Relaxed crystal structures

SrTiO3 (R3m), relaxed in HSE06:
{"group": "R3m", "cell": {"a": 5.514, "c": 6.765}, "sites": [["Sr", "3a", 0, 0, 0], ["Ti", "3a", 0, 0, 0.4968], ["O", "9b", 0.1664, 0.8336, 0.346]]}

SrTiO3 (R3c), relaxed in HSE06:
{"group": "R3c", "cell": {"a": 5.514, "c": 13.52}, "sites": [["Sr", "6a", 0, 0, 0.25], ["Ti", "6a", 0, 0, 0.9984], ["O", "18b", 0.5182, 0.0007, 0.2566]]}

RaTiO3 (R3m), relaxed in HSE06:
{"group": "R3m", "cell": {"a": 5.781, "c": 7.159}, "sites": [["Ra", "3a", 0, 0, 0], ["Ti", "3a", 0, 0, 0.4802], ["O", "9b", 0.1599, 0.8401, 0.3556]]}

RaZrO3 (Pm-3m), relaxed in HSE06:
{"group": "Pm-3m", "cell": {"a": 4.23}, "sites": [["Ra", "1a", 0, 0, 0], ["Zr", "1b", 0.5, 0.5, 0.5], ["O", "3c", 0, 0.5, 0.5]]}
